Relaxed surfaces of Ag2Hg4Ni3F30 (P-1)

Miller indices refer to the conventional cell with roughly a = 5.5 Å, b = 5.5 Å, c = 27.9 Å, alpha = 53.9°, beta = 53.9°, gamma = 53.9°. A slab's termination, or an adsorbate's site, needn't be the most stable one. Unless it was free, the lattice is the bulk crystal's, which may come from another functional.

A (001) slab (2 Ag, 30 F, 4 Hg and 3 Ni atoms), relaxed in r2SCAN+rVV10:
39
Lattice="4.9639 0 0 2.4167 4.8793 0 0 0 34.0424" pbc="T T F"
F 1.774 2.418 7.216
F 3.254 4.536 7.872
F 3.97 2.074 8.659
Ag 2.439 3.138 8.794
F 5.817 4.21 9.019
F 1.593 1.73 9.809
F 3.072 3.875 10.475
Hg 2.597 0.091 11.01
F 4.417 1.407 11.418
F 5.911 3.267 12.226
F 1.465 0.888 12.847
Ni 5.01 1.945 13.001
F 3.592 3.006 13.149
F 4.119 0.619 13.776
F 5.591 2.496 14.586
Hg 2.476 3.764 15.002
F 1.957 0.069 15.449
F 3.364 2.014 16.216
F 6.387 4.541 16.88
Ni 2.518 0.676 17.021
F 1.066 1.69 17.162
F 4.089 4.217 17.827
F 3.079 1.283 18.594
Hg 4.977 2.468 19.04
F 1.862 3.735 19.456
F 0.917 0.732 20.267
F 3.861 3.225 20.893
Ni 2.443 4.286 21.042
F 3.571 0.463 21.195
F 1.542 2.964 21.816
F 3.036 4.824 22.624
Hg 2.44 1.261 23.033
F 4.381 2.356 23.567
F 5.86 4.501 24.234
F 1.636 2.021 25.023
Ag 5.014 3.094 25.249
F 3.483 4.157 25.383
F 4.199 1.695 26.171
F 5.679 3.813 26.826

A (001) slab (4 Ag, 60 F, 8 Hg and 6 Ni atoms), relaxed in r2SCAN+rVV10 with the first 44 atoms held:
78
Lattice="4.9639 0 0 2.4167 4.8793 0 0 0 54.4034" pbc="T T F"
F 3.36 2.015 16.212
F 6.387 4.541 16.875
Ni 2.518 0.676 17.021
F 1.066 1.69 17.168
F 4.093 4.216 17.83
F 3.087 1.282 18.591
Hg 4.979 2.471 19.047
F 1.875 3.725 19.459
F 0.921 0.732 20.267
F 3.868 3.228 20.906
Ni 2.447 4.287 21.044
F 3.572 0.461 21.183
F 1.545 2.967 21.822
F 3.027 4.839 22.627
Hg 2.455 1.25 23.022
F 4.36 2.386 23.572
F 5.852 4.512 24.265
F 1.638 2.021 24.984
Ag 5.017 3.083 25.263
F 3.488 4.144 25.449
F 4.217 1.653 26.153
F 5.714 3.776 26.842
F 1.667 1.103 27.561
F 3.163 3.226 28.25
F 3.893 0.736 28.954
Ag 2.363 1.796 29.141
F 5.743 2.858 29.42
F 1.529 0.367 30.138
F 3.02 2.494 30.832
Hg 4.925 3.63 31.382
F 4.354 0.04 31.776
F 5.835 1.912 32.582
F 3.809 4.418 33.22
Ni 4.934 0.592 33.359
F 3.512 1.651 33.497
F 6.459 4.147 34.136
F 5.505 1.155 34.944
Hg 2.401 2.409 35.356
F 4.294 3.598 35.812
F 3.288 0.663 36.573
F 6.314 3.189 37.236
Ni 4.862 4.203 37.382
F 0.994 0.338 37.529
F 4.02 2.864 38.191
F 1.77 2.419 7.211
F 3.252 4.536 7.868
F 3.966 2.074 8.654
Ag 2.436 3.138 8.789
F 5.815 4.211 9.013
F 1.588 1.73 9.804
F 3.069 3.874 10.47
Hg 2.593 0.09 11.002
F 4.411 1.407 11.413
F 5.906 3.267 12.221
F 1.46 0.888 12.84
Ni 5.005 1.944 12.996
F 3.587 3.007 13.145
F 4.115 0.619 13.771
F 5.587 2.496 14.581
Hg 2.473 3.763 14.997
F 1.953 0.069 15.45
F 5.428 4.81 38.953
Hg 4.908 1.116 39.406
F 1.794 2.384 39.823
F 3.266 4.26 40.633
F 3.793 1.873 41.258
Ni 2.376 2.935 41.408
F 5.921 3.991 41.563
F 1.475 1.612 42.182
F 2.97 3.472 42.99
Hg 4.788 4.789 43.402
F 4.312 1.005 43.933
F 5.792 3.149 44.6
F 1.566 0.668 45.39
Ag 4.945 1.741 45.615
F 3.415 2.805 45.749
F 4.129 0.343 46.536
F 5.61 2.46 47.193
